Relaxed surfaces of Li2ZnSnS4 (I-4)

Miller indices refer to the conventional cell with roughly a = 5.8 Å, c = 10.6 Å. A slab's termination, or an adsorbate's site, needn't be the most stable one. Unless it was free, the lattice is the bulk crystal's, which may come from another functional.

A (100) slab with H added as an adsorbate (1 H, 6 Li, 12 S, 3 Sn and 3 Zn atoms, net moment 1 μB), relaxed in RPBE with the first 14 atoms held:
25
Lattice="5.7633 0 0 0 11 0 0 0 22.9518" pbc="T T F"
S 4.517 4.339 5.79
S 1.241 1.165 5.948
Sn 5.687 2.829 7.127
Li 3.096 5.098 7.456
Zn 2.57 0.578 7.635
Li 0.026 8.182 7.672
S 1.565 9.619 8.707
S 4.342 1.39 8.762
S 1.354 4.111 8.766
S 4.312 6.789 8.838
Li 2.882 2.799 10.226
Zn 0 5.352 10.226
Sn 2.882 8.215 10.226
Li 0 10.977 10.226
S 1.444 1.316 11.627
S 1.426 6.819 11.611
S 4.205 9.616 11.739
S 4.428 4.174 11.755
Zn 3.169 0.53 12.819
Li 0.097 8.36 12.753
Li 2.729 5.257 12.999
Sn 0.105 2.772 13.394
S 4.327 1.182 14.597
S 1.303 4.828 14.878
H 2.084 3.938 15.539

A (100) slab (6 Li, 12 S, 3 Sn and 3 Zn atoms), relaxed in RPBE with the first 14 atoms held:
24
Lattice="5.7633 0 0 0 11 0 0 0 22.9518" pbc="T T F"
S 4.517 4.339 5.79
S 1.241 1.165 5.948
Sn 5.687 2.829 7.127
Li 3.096 5.098 7.456
Zn 2.57 0.578 7.635
Li 0.026 8.182 7.672
S 1.565 9.619 8.707
S 4.342 1.39 8.762
S 1.354 4.111 8.766
S 4.312 6.789 8.838
Li 2.882 2.799 10.226
Zn 0 5.352 10.226
Sn 2.882 8.215 10.226
Li 0 10.977 10.226
S 1.452 6.786 11.615
S 1.426 1.394 11.686
S 4.406 4.107 11.681
S 4.198 9.619 11.746
Zn 3.196 0.581 12.815
Li 5.736 8.179 12.782
Li 2.677 5.107 12.994
Sn 0.076 2.832 13.318
S 4.537 1.155 14.498
S 1.238 4.353 14.65
